Relaxed surfaces of LaAsBa4S4 (I4/m)

Miller indices refer to the conventional cell with roughly a = 9.9 Å, c = 6.3 Å. A slab's termination, or an adsorbate's site, needn't be the most stable one. Unless it was free, the lattice is the bulk crystal's, which may come from another functional.

A (130) slab (4 As, 16 Ba, 4 La and 16 S atoms), relaxed in r2SCAN+rVV10:
40
Lattice="6.2303 0 0 3.1151 15.6951 0 0 0 25.573" pbc="T T F"
Ba 3.116 0.004 7.964
Ba 6.229 3.1 8.001
Ba 3.115 6.294 8.01
S 6.23 6.254 7.973
Ba 6.231 9.405 8.008
As 6.23 12.546 7.976
S 3.117 15.482 8.024
S 3.114 9.562 8.053
S 3.113 3.17 8.244
La 3.117 12.542 8.163
S 3.118 12.535 11.019
S 3.117 6.114 11.122
S 3.114 0.155 11.168
La 3.115 3.131 11.173
As 6.23 3.127 11.162
Ba 6.231 6.302 11.175
Ba 3.115 9.366 11.199
Ba 6.233 12.572 11.2
Ba 3.115 15.676 11.185
S 6.23 9.431 11.373
S 3.116 3.126 14.2
Ba 6.231 3.191 14.374
Ba 3.115 6.254 14.398
As 3.115 9.429 14.411
La 6.231 9.425 14.4
S 6.232 12.401 14.405
Ba 3.115 12.575 14.388
Ba 6.228 15.68 14.373
S 6.229 6.442 14.451
S 6.228 0.021 14.554
S 6.232 9.387 17.329
La 6.228 0.014 17.41
S 6.231 2.994 17.52
S 3.113 12.77 17.549
As 3.115 0.01 17.597
Ba 3.115 3.151 17.565
S 3.115 6.302 17.6
Ba 6.23 6.262 17.563
Ba 3.116 9.456 17.572
Ba 6.229 12.552 17.609

A (001) slab (4 As, 16 Ba, 4 La and 16 S atoms), relaxed in r2SCAN+rVV10:
40
Lattice="9.9265 0 0 0 9.9265 0 0 0 25.1454" pbc="T T F"
Ba 3.003 0.98 7.785
Ba 8.946 3.003 7.785
Ba 0.98 6.923 7.785
Ba 6.923 8.946 7.785
S 5.901 2.187 7.851
S 2.187 4.025 7.851
S 7.74 5.901 7.851
S 4.025 7.74 7.851
As 0 0 7.965
La 4.963 4.963 8.122
La 0 0 10.911
S 2.84 0.958 10.938
S 8.968 2.84 10.938
S 0.958 7.086 10.938
S 7.086 8.968 10.938
Ba 5.95 1.943 11.004
Ba 1.943 3.976 11.004
As 4.963 4.963 11.043
Ba 7.984 5.95 11.004
Ba 3.976 7.984 11.004
As 0 0 14.102
Ba 3.021 0.987 14.141
Ba 8.939 3.021 14.141
Ba 0.987 6.906 14.141
Ba 6.906 8.939 14.141
S 5.922 2.123 14.207
S 2.123 4.005 14.207
La 4.963 4.963 14.234
S 7.803 5.922 14.207
S 4.005 7.803 14.207
La 0 0 17.023
As 4.963 4.963 17.18
S 2.776 0.938 17.295
S 8.989 2.776 17.295
S 0.938 7.15 17.295
S 7.15 8.989 17.295
Ba 5.944 1.96 17.36
Ba 1.96 3.983 17.36
Ba 7.967 5.944 17.36
Ba 3.983 7.967 17.36

A (110) slab (2 As, 8 Ba, 2 La and 8 S atoms), relaxed in r2SCAN+rVV10:
20
Lattice="6.2303 0 0 3.1151 7.0191 0 0 0 28.4479" pbc="T T F"
Ba 3.115 5.436 7.874
S 6.23 5.698 8.006
Ba 6.23 2.914 9.297
S 3.115 2.745 9.355
La 3.115 0.045 10.536
As 3.115 7.012 10.553
S 6.23 4.384 12.036
Ba 3.115 4.237 12.15
S 3.115 1.31 13.328
Ba 6.23 1.405 13.484
Ba 6.23 5.614 14.964
S 3.115 5.709 15.12
Ba 3.115 2.782 16.298
S 6.23 2.635 16.412
As 3.115 0.007 17.895
La 3.115 6.974 17.912
S 3.115 4.274 19.093
Ba 6.23 4.105 19.151
S 6.23 1.321 20.442
Ba 3.115 1.583 20.574

A (100) slab (3 As, 12 Ba, 3 La and 12 S atoms), relaxed in r2SCAN+rVV10 with the first 10 atoms held:
30
Lattice="6.2303 0 0 0 9.9265 0 0 0 29.7067" pbc="T T F"
Ba 3.115 6.926 12.863
S 0 7.119 12.9
La 0 0 13.843
As 3.115 0 13.843
S 0 2.807 14.785
Ba 3.115 3.001 14.822
Ba 0 5.943 15.805
S 3.115 5.906 15.999
S 0 8.984 16.65
Ba 3.115 8.947 16.843
Ba 0 2.061 7.803
S 3.115 2.269 7.91
As 0 4.944 8.748
La 3.115 4.894 8.961
S 3.115 7.697 9.805
Ba 0 7.878 9.824
Ba 3.115 0.868 10.691
S 0 0.919 10.893
S 3.115 3.976 11.68
Ba 0 3.943 11.822
Ba 0 2.011 17.859
S 3.115 2.144 17.962
As 0 5.025 18.946
La 3.115 5.023 18.985
Ba 0 8.069 19.739
S 3.115 7.879 19.794
Ba 3.115 0.983 20.849
S 0 1.007 20.933
S 3.115 3.945 21.642
Ba 0 3.878 21.87

A (100) slab (6 As, 24 Ba, 6 La and 24 S atoms), relaxed in r2SCAN+rVV10:
60
Lattice="6.2303 0 0 0 19.8529 0 0 0 30.6897" pbc="T T F"
As 3.115 0.046 7.628
La 0 0.251 7.893
S 0 2.864 8.777
Ba 3.115 3.025 8.777
S 0 12.924 8.75
Ba 3.115 12.978 8.786
Ba 0 15.804 9.719
Ba 0 5.942 9.837
S 3.115 15.683 10.048
S 3.115 5.885 10.063
S 0 18.934 10.473
Ba 3.115 18.783 10.621
S 0 8.833 10.882
Ba 3.115 8.845 10.909
Ba 0 11.849 11.672
S 3.115 11.976 11.737
S 3.115 2.115 11.817
Ba 0 1.932 11.862
As 0 4.926 12.83
La 3.115 4.927 12.837
As 0 14.877 12.805
La 3.115 14.863 12.811
S 3.115 17.736 13.666
S 3.115 7.77 13.794
Ba 0 17.881 13.772
Ba 0 7.946 13.905
Ba 3.115 0.964 14.788
Ba 3.115 10.917 14.828
S 0 0.938 15.006
S 0 10.879 15.039
S 3.115 4.025 15.684
S 3.115 13.938 15.651
Ba 0 3.999 15.902
Ba 0 13.899 15.862
Ba 3.115 16.87 16.785
Ba 3.115 6.935 16.918
S 0 17.047 16.895
S 0 7.08 17.024
La 0 0.037 17.853
As 3.115 0.037 17.86
As 3.115 9.94 17.885
La 0 9.953 17.879
Ba 3.115 3.032 18.828
S 0 2.849 18.872
S 0 12.84 18.953
Ba 3.115 12.967 19.018
Ba 0 15.972 19.781
S 3.115 15.983 19.808
Ba 0 6.033 20.068
S 3.115 5.883 20.217
S 0 9.133 20.642
S 0 18.931 20.627
Ba 3.115 18.874 20.853
Ba 3.115 9.012 20.97
Ba 0 1.938 21.913
S 3.115 2.099 21.913
Ba 0 11.838 21.903
S 3.115 11.893 21.94
La 3.115 4.712 22.796
As 0 4.917 23.062

A (130) slab (6 As, 24 Ba, 6 La and 24 S atoms), relaxed in r2SCAN+rVV10 with the first 20 atoms held:
60
Lattice="6.2303 0 0 3.1151 15.6951 0 0 0 31.851" pbc="T T F"
S 3.115 3.132 14.178
S 6.23 6.456 14.349
Ba 3.115 12.574 14.336
Ba 6.23 15.675 14.339
Ba 6.23 3.159 14.373
Ba 3.115 6.261 14.376
As 3.115 9.417 14.356
La 6.23 9.417 14.356
S 6.23 12.378 14.363
S 6.23 0.007 14.534
S 6.23 9.411 17.317
La 0 0 17.495
As 3.115 0 17.495
S 6.23 2.961 17.502
Ba 3.115 3.157 17.475
Ba 6.23 6.258 17.478
Ba 3.115 9.437 17.513
Ba 6.23 12.539 17.515
S 3.115 12.734 17.488
S 3.115 6.285 17.673
Ba 3.115 0.005 7.939
S 6.23 6.253 7.928
As 6.231 12.547 7.937
Ba 6.23 3.096 7.983
Ba 3.115 6.291 7.98
Ba 6.23 9.407 7.964
S 3.115 9.561 8.003
S 3.115 15.484 7.996
La 3.115 12.545 8.12
S 3.115 3.171 8.218
S 3.115 12.533 10.982
S 3.115 0.156 11.132
La 3.115 3.132 11.148
S 3.115 6.112 11.101
Ba 6.23 6.301 11.131
Ba 3.115 9.362 11.148
As 6.23 3.126 11.152
Ba 6.23 12.57 11.158
Ba 3.115 15.675 11.168
S 6.23 9.432 11.325
S 3.115 15.68 20.526
Ba 3.115 0.055 20.703
Ba 6.23 3.116 20.72
La 3.115 6.285 20.703
As 6.23 6.291 20.7
S 3.115 9.261 20.719
Ba 6.23 9.437 20.683
Ba 3.115 12.542 20.693
S 3.115 3.305 20.75
S 6.23 12.58 20.869
S 3.115 6.246 23.633
La 6.23 12.567 23.731
S 6.23 15.551 23.848
Ba 6.23 0.011 23.887
Ba 3.115 3.126 23.872
S 6.23 3.164 23.923
Ba 6.23 6.321 23.868
Ba 3.115 9.412 23.912
S 6.23 9.628 23.855
As 3.115 12.565 23.915

A (001) slab (6 As, 24 Ba, 6 La and 24 S atoms), relaxed in r2SCAN+rVV10 with the first 20 atoms held:
60
Lattice="9.9265 0 0 0 9.9265 0 0 0 31.3757" pbc="T T F"
As 0 0 14.13
Ba 3.001 0.979 14.13
S 5.906 2.156 14.13
Ba 8.947 3.001 14.13
S 2.156 4.021 14.13
La 4.963 4.963 14.13
S 7.77 5.906 14.13
Ba 0.979 6.926 14.13
S 4.021 7.77 14.13
Ba 6.926 8.947 14.13
La 0 0 17.245
S 2.807 0.943 17.245
Ba 5.943 1.962 17.245
S 8.984 2.807 17.245
Ba 1.962 3.984 17.245
As 4.963 4.963 17.245
Ba 7.964 5.943 17.245
S 0.943 7.119 17.245
Ba 3.984 7.964 17.245
S 7.119 8.984 17.245
Ba 3 0.978 7.76
S 5.9 2.191 7.806
Ba 8.948 3 7.76
S 2.191 4.027 7.806
S 7.736 5.9 7.806
Ba 0.978 6.927 7.76
S 4.027 7.736 7.806
Ba 6.927 8.948 7.76
As 0 0 7.96
La 4.963 4.963 8.068
La 0 0 10.92
S 2.842 0.959 10.917
S 8.967 2.842 10.917
S 0.959 7.085 10.917
S 7.085 8.967 10.917
Ba 5.95 1.938 10.956
Ba 1.938 3.976 10.956
As 4.963 4.963 11.001
Ba 7.988 5.95 10.956
Ba 3.976 7.988 10.956
As 0 0 20.375
Ba 3.025 0.987 20.42
Ba 8.939 3.025 20.42
Ba 0.987 6.902 20.42
Ba 6.902 8.939 20.42
S 5.922 2.121 20.458
S 2.121 4.004 20.458
La 4.963 4.963 20.456
S 7.805 5.922 20.458
S 4.004 7.805 20.458
La 0 0 23.307
As 4.963 4.963 23.415
S 2.772 0.937 23.57
Ba 5.941 1.963 23.615
S 8.99 2.772 23.57
Ba 1.963 3.985 23.615
Ba 7.963 5.941 23.615
S 0.937 7.154 23.57
Ba 3.985 7.963 23.615
S 7.154 8.99 23.57
